Relaxed surfaces of CaRhO3 (Cmcm)

Miller indices refer to the conventional cell with roughly a = 3.1 Å, b = 9.8 Å, c = 7.3 Å. A slab's termination, or an adsorbate's site, needn't be the most stable one. Unless it was free, the lattice is the bulk crystal's, which may come from another functional.

A (130) slab (10 Ca, 30 O and 10 Rh atoms, net moment 10 μB), relaxed in r2SCAN:
50
Lattice="6.7585 0 0 0 7.2882 0 0 0 25.1401" pbc="T T F"
O 4.121 1.822 7.491
Ca 1.756 1.822 7.61
O 6.531 0.379 7.871
O 6.531 3.265 7.871
Rh 4.644 0.052 8.12
Rh 4.644 3.592 8.12
O 2.643 3.963 8.336
O 2.643 6.97 8.336
Ca 0.783 5.466 8.451
O 5.19 5.466 8.529
O 1.95 1.822 9.835
Ca 6.411 1.822 9.794
O 4.444 0.36 10.041
O 4.444 3.284 10.041
Rh 2.474 3.655 10.33
Rh 2.474 7.278 10.33
O 0.53 4.04 10.6
O 0.53 6.892 10.6
O 3.042 5.466 10.804
Ca 5.365 5.466 10.838
Ca 4.22 1.822 12.05
O 6.543 1.822 12.072
O 2.31 0.364 12.338
O 2.31 3.28 12.338
Rh 0.329 0 12.57
Rh 0.329 3.644 12.57
O 5.107 4.008 12.803
O 5.107 6.924 12.803
O 0.874 5.466 13.068
Ca 3.197 5.466 13.09
Ca 2.052 1.822 14.302
O 4.375 1.822 14.336
O 0.129 0.396 14.541
O 0.129 3.248 14.541
Rh 4.943 0.011 14.81
Rh 4.943 3.633 14.81
O 2.973 4.004 15.099
O 2.973 6.928 15.099
Ca 1.006 5.466 15.346
O 5.467 5.466 15.305
O 2.227 1.822 16.611
Ca 6.634 1.822 16.689
O 4.774 0.319 16.804
O 4.774 3.326 16.804
Rh 2.773 3.696 17.02
Rh 2.773 7.236 17.02
O 0.887 4.023 17.269
O 0.887 6.909 17.269
Ca 5.662 5.466 17.53
O 3.297 5.466 17.649

A (011) slab (8 Ca, 24 O and 8 Rh atoms, net moment 8 μB), relaxed in r2SCAN:
40
Lattice="3.1074 0 0 0 12.2034 0 0 0 25.8808" pbc="T T F"
O 0 5.006 7.537
O 1.554 2.546 7.604
O 0 8.302 8.056
Rh 0 3.436 8.479
Ca 1.554 6.411 8.528
Rh 1.554 9.479 8.519
O 0 10.83 8.69
Ca 1.554 0.42 8.798
O 1.554 4.207 9.573
O 0 1.808 9.657
O 0 6.64 10.34
O 1.554 9.169 10.414
O 1.554 0.034 11.094
Ca 0 4.335 11.445
Rh 1.554 7.44 11.383
Rh 0 1.284 11.569
Ca 0 10.471 11.582
O 1.554 2.51 11.991
O 1.554 5.77 12.412
O 0 8.232 12.447
O 1.554 10.54 13.434
O 0 0.798 13.468
O 0 4.059 13.889
Rh 1.554 5.284 14.311
Ca 1.554 8.301 14.299
Ca 1.554 2.234 14.436
Rh 0 11.332 14.498
O 0 6.534 14.787
O 0 9.603 15.467
O 1.554 12.132 15.54
O 1.554 4.761 16.223
O 0 2.362 16.308
Ca 0 6.149 17.083
O 1.554 7.942 17.191
Ca 0 0.158 17.353
Rh 1.554 3.133 17.402
Rh 0 9.293 17.362
O 1.554 10.47 17.825
O 1.554 1.563 18.344
O 0 4.022 18.277

A (132) slab (12 Ca, 36 O and 12 Rh atoms, net moment 8 μB), relaxed in r2SCAN:
60
Lattice="6.7585 0 0 -2.4724 8.5656 0 0 0 25.6384" pbc="T T F"
O -0.995 7.366 7.02
O 3.116 2.05 7.503
Ca 5.345 2.234 7.672
O 0.571 3.316 8.047
Rh 2.584 3.739 8.123
O 4.475 4.245 8.135
Rh -2.132 8.079 8.153
Ca -0.282 5.557 8.405
O 2.042 5.549 8.539
O 2.706 8.344 8.475
O 0.934 0.812 9.42
Ca 3.261 0.82 9.49
O 4.427 6.768 9.593
O 2.353 3.057 9.924
Rh 2.447 6.906 9.894
O 5.144 2.188 9.998
Rh 0.364 2.636 9.958
O 0.455 7.094 10.251
O -0.17 4.46 10.448
Ca 4.297 4.504 10.476
O 2.994 8.205 11.312
O 2.277 5.57 11.414
Ca -1.422 8.187 11.412
O 0.181 1.914 11.84
Rh 0.318 5.75 11.829
O 2.976 1.029 11.88
Rh 4.962 1.455 11.871
O -1.653 5.924 12.29
Ca 2.125 3.328 12.39
O 4.436 3.269 12.428
Ca 3.149 7 13.249
O 0.838 7.059 13.21
O 0.168 4.404 13.349
Rh 2.785 0.308 13.767
O 4.77 0.733 13.758
Rh 4.956 4.578 13.809
O -1.665 8.415 13.798
Ca -0.062 2.142 14.227
O 2.997 4.759 14.224
O 2.28 2.124 14.326
Ca 0.977 5.824 15.162
O -1.314 5.868 15.19
O 4.819 3.234 15.388
O 0.13 8.141 15.64
Rh 2.827 3.423 15.744
O 2.921 7.272 15.715
Rh -1.849 7.692 15.681
O 0.847 3.56 16.045
Ca 4.486 0.942 16.148
O 0.054 0.95 16.219
O 3.232 4.779 17.099
O 2.568 1.984 17.163
Ca -1.203 4.771 17.233
Rh 0.648 2.249 17.486
O 0.799 6.083 17.504
Rh 2.69 6.59 17.515
O 4.704 7.012 17.592
Ca -0.071 8.095 17.967
O 2.158 8.279 18.136
O -0.489 2.963 18.618

A (152) slab (14 Ca, 42 O and 14 Rh atoms, net moment 14 μB), relaxed in r2SCAN:
70
Lattice="8.9153 0 0 4.0404 8.2447 0 0 0 24.815" pbc="T T F"
O 8.107 5.668 7.626
Ca 4.109 6.601 7.628
O 10.686 7.142 7.569
O 2.014 0.06 7.689
O 4.758 2.747 7.882
Rh 3.52 1.214 8.001
O 2.866 4.77 8.016
Rh 9.902 5.318 8.003
Ca 7.011 3.715 8.28
O 9.341 3.478 8.395
Ca 0.627 1.254 9.079
O 7.163 1.607 9.065
O 4.561 0.171 9.202
O 5.324 5.449 9.193
Rh 4.031 3.858 9.344
Rh 10.522 8.005 9.357
O 2.823 2.256 9.487
O 12.434 7.522 9.546
O 9.84 6.117 9.743
Ca 7.368 6.533 9.681
O 7.658 4.297 10.548
Ca 10.134 3.808 10.598
O 5.122 2.889 10.693
O 5.86 8.122 10.822
Rh 7.012 2.41 10.918
O 3.324 4.982 10.907
Rh 4.603 6.537 10.864
O 8.909 1.943 11.148
O 6.374 0.523 11.256
Ca 3.943 0.966 11.31
O 8.253 6.934 12.015
Ca 10.704 6.473 12.072
O 5.69 5.545 12.176
Rh 1.105 0.945 12.407
O 2.363 2.542 12.374
Rh 7.583 5.068 12.407
O 3.887 7.593 12.441
O 9.475 4.59 12.639
Ca 4.462 3.662 12.743
O 6.912 3.201 12.8
Ca 7.182 0.924 13.505
O 4.751 1.368 13.559
O 6.256 8.193 13.667
O 2.926 5.153 13.908
Rh 8.154 7.726 13.897
O 9.305 2.014 13.993
Rh 10.562 3.598 13.951
O 10.043 7.247 14.122
Ca 5.031 6.328 14.217
O 7.507 5.839 14.267
Ca 7.797 3.603 15.134
O 5.325 4.019 15.072
O 2.731 2.614 15.269
O 12.342 7.879 15.328
Rh 4.643 2.13 15.458
Rh 11.134 6.278 15.471
O 6.564 1.719 15.613
O 9.841 4.686 15.622
Ca 1.582 0.637 15.736
O 3.962 0.284 15.75
O 5.825 6.658 16.42
Ca 8.154 6.421 16.535
Rh 7.605 0.676 16.814
Rh 5.264 4.817 16.812
O 3.384 5.366 16.799
O 10.407 7.388 16.933
O 9.111 1.831 17.126
O 4.479 2.994 17.246
Ca 2.141 3.534 17.187
O 7.058 4.468 17.189

A (131) slab (10 Ca, 30 O and 10 Rh atoms, net moment 8 μB), relaxed in r2SCAN with the first 19 atoms held:
50
Lattice="6.7585 0 0 2.143 7.6276 0 0 0 25.2096" pbc="T T F"
O 4.442 6.079 10.959
O 3.009 3.745 11.055
Ca 5.313 3.73 11.102
Rh 2.472 5.636 11.105
Ca 6.39 7.542 11.107
O 7.261 5.193 11.25
O 8.695 7.528 11.154
O 2.299 1.207 11.81
Rh 7.088 1.491 12.18
O 5.118 1.775 12.549
O 2.299 5.415 13.109
O 0.865 3.081 13.205
Ca 3.17 3.066 13.252
Rh 7.088 4.972 13.255
Ca 4.247 6.879 13.257
O 6.552 6.864 13.304
O 5.118 4.53 13.4
O 0.156 0.543 13.96
Rh 4.945 0.827 14.33
O 5.445 1.992 7.056
Rh 4.403 3.002 8.053
O 2.565 3.061 8.249
Ca 6.372 0.517 8.871
O 1.986 0.569 8.947
O 5.285 4.423 8.875
O 6.588 6.728 8.887
Ca 7.6 4.637 8.962
Rh 4.656 6.391 9.017
O 2.678 5.916 9.095
O 4.421 1.962 9.694
Rh 2.402 2.128 10.028
O 7.207 2.407 10.331
O 2.996 1.093 14.706
O 6.897 4.763 15.252
Ca 0.965 2.432 15.353
O 5.425 2.435 15.363
Rh 4.919 4.341 15.398
O 4.403 6.237 15.48
O 2.941 3.911 15.568
Ca 2.118 6.313 15.565
O 6.911 7.527 16.231
Rh 2.737 0.29 16.484
O 0.888 0.561 16.759
O 4.719 4.088 17.421
Ca 5.63 1.773 17.485
Rh 2.706 3.673 17.481
Ca 6.684 5.249 17.481
O 3.281 1.776 17.616
O 7.575 3.17 17.598
O 2.15 5.452 17.748

A (010) slab (12 Ca, 36 O and 12 Rh atoms, net moment 12 μB), relaxed in r2SCAN:
60
Lattice="6.2148 0 0 0 7.2882 0 0 0 29.7101" pbc="T T F"
Ca 4.59 5.466 7.885
Ca 6.195 1.822 8.022
O 4.694 0.284 8.615
O 4.694 3.36 8.615
O 1.534 0.386 8.77
O 1.534 3.258 8.77
O 0.056 5.466 9.249
O 3.031 5.466 9.298
Rh 3.078 0.017 9.936
Rh 3.078 3.627 9.936
Rh 0.02 3.695 9.986
Rh 0.02 7.237 9.986
O 3.145 1.822 10.665
O 6.188 1.822 10.67
O 1.572 3.986 11.247
O 4.641 4.033 11.192
O 1.572 6.946 11.247
O 4.641 6.899 11.192
Ca 1.553 1.822 12.376
Ca 4.666 1.822 12.389
Ca 3.109 5.466 12.388
Ca 6.213 5.466 12.427
O 3.11 0.386 13.62
O 6.213 0.381 13.615
O 3.11 3.258 13.62
O 6.213 3.263 13.615
O 1.557 5.466 14.116
O 4.658 5.466 14.117
Rh 1.556 0 14.854
Rh 4.659 0 14.856
Rh 1.556 3.644 14.854
Rh 4.659 3.644 14.856
O 1.557 1.822 15.593
O 4.658 1.822 15.594
O 0.002 4.025 16.095
O 3.105 4.03 16.09
O 0.002 6.907 16.095
O 3.105 6.903 16.09
Ca 0.001 1.822 17.283
Ca 3.106 1.822 17.323
Ca 1.549 5.466 17.321
Ca 4.662 5.466 17.334
O 4.643 0.342 18.463
O 1.573 0.389 18.518
O 1.573 3.255 18.518
O 4.643 3.302 18.463
O 0.027 5.466 19.04
O 3.07 5.466 19.045
Rh 6.195 0.051 19.724
Rh 6.195 3.593 19.724
Rh 3.137 3.661 19.775
Rh 3.137 7.271 19.775
O 3.184 1.822 20.412
O 6.159 1.822 20.461
O 4.681 4.031 20.94
O 4.681 6.902 20.94
O 1.52 3.928 21.095
O 1.52 7.005 21.095
Ca 0.02 5.466 21.688
Ca 1.625 1.822 21.825

A (111) slab (8 Ca, 24 O and 8 Rh atoms, net moment 6 μB), relaxed in r2SCAN with the first 15 atoms held:
40
Lattice="5.1347 0 0 0.9402 7.867 0 0 0 26.269" pbc="T T F"
O 2.548 6.294 11.211
O 1.601 3.753 11.613
Rh 2.314 0.031 12.104
Ca 5.113 1.998 12.103
Ca 5.59 5.931 12.105
O 3.967 4.175 12.595
O 3.02 1.635 12.998
O 1.601 7.834 13.271
Rh 2.314 3.407 13.476
O 3.967 6.847 13.681
O 1.608 5.179 13.954
O 0.661 2.638 14.357
Ca 4.172 0.883 14.847
Ca 4.65 4.816 14.849
Rh 2.314 6.783 14.848
O 5.239 4.666 7.115
Rh 4.15 5.554 8.134
O 4.925 1.19 8.306
O 3.643 7.406 8.311
O 2.519 4.894 8.947
Ca 0.855 3.124 9.117
Rh 3.385 1.054 9.342
Ca 1.575 7.151 9.283
O 4.941 5.254 9.885
O 3.989 2.769 10.186
O 1.638 1.072 10.497
Rh 3.239 4.492 10.779
O 3.97 0.109 10.958
O 3.007 3.075 15.35
O 2.072 0.48 15.799
O 5.794 6.712 15.986
Rh 1.366 2.254 16.275
O 3.041 5.743 16.526
O 0.649 4.066 16.769
O 4.795 1.614 16.949
Ca 3.706 3.566 17.537
Rh 1.277 5.687 17.539
Ca 3.28 0.003 17.67
O 2.219 2.01 17.971
O 5.41 6.287 18.896

A (012) slab (12 Ca, 36 O and 12 Rh atoms, net moment 12 μB), relaxed in r2SCAN:
60
Lattice="3.1074 0 0 0 20.8887 0 0 0 25.2625" pbc="T T F"
O 1.554 7.837 7.793
Ca 0 1.887 7.96
O 1.554 0.098 8.109
O 1.554 18.383 8.144
O 1.554 3.451 8.299
Rh 0 19.636 8.292
Rh 0 8.829 8.54
O 1.554 15.068 8.519
Ca 0 16.655 9.093
O 1.554 9.917 9.17
O 0 12.736 9.219
Ca 1.554 6.025 9.363
Rh 1.554 13.786 9.834
O 0 7.58 9.979
O 0 1.98 10.169
O 0 19.81 10.208
Rh 1.554 3.293 10.265
O 0 4.599 10.335
O 0 14.813 10.691
Ca 0 10.833 10.839
O 1.554 17.352 10.785
Ca 1.554 0.421 11.076
O 1.554 12.461 11.384
Rh 0 18.379 11.589
O 1.554 6.554 11.874
Rh 0 7.856 11.929
O 1.554 9.159 11.911
O 1.554 3.335 12.234
Ca 1.554 15.433 12.44
O 1.554 19.405 12.428
O 0 0.984 12.835
Ca 0 4.956 12.822
O 0 17.055 13.028
Rh 1.554 12.533 13.334
O 0 11.231 13.352
O 0 13.835 13.389
Rh 1.554 2.011 13.673
O 0 7.928 13.878
Ca 0 19.968 14.187
Ca 1.554 9.557 14.423
O 0 3.038 14.478
O 1.554 5.577 14.571
O 1.554 15.791 14.928
Rh 0 17.097 14.998
O 1.554 0.58 15.054
O 1.554 18.409 15.093
O 1.554 12.809 15.283
Rh 0 6.604 15.428
Ca 0 14.365 15.899
O 1.554 7.654 16.043
O 0 10.473 16.092
Ca 1.554 3.734 16.169
O 0 5.321 16.744
Rh 1.554 11.561 16.722
Rh 1.554 0.753 16.97
O 0 16.939 16.963
O 0 2.006 17.118
O 0 20.291 17.153
Ca 1.554 18.503 17.303
O 0 12.552 17.469
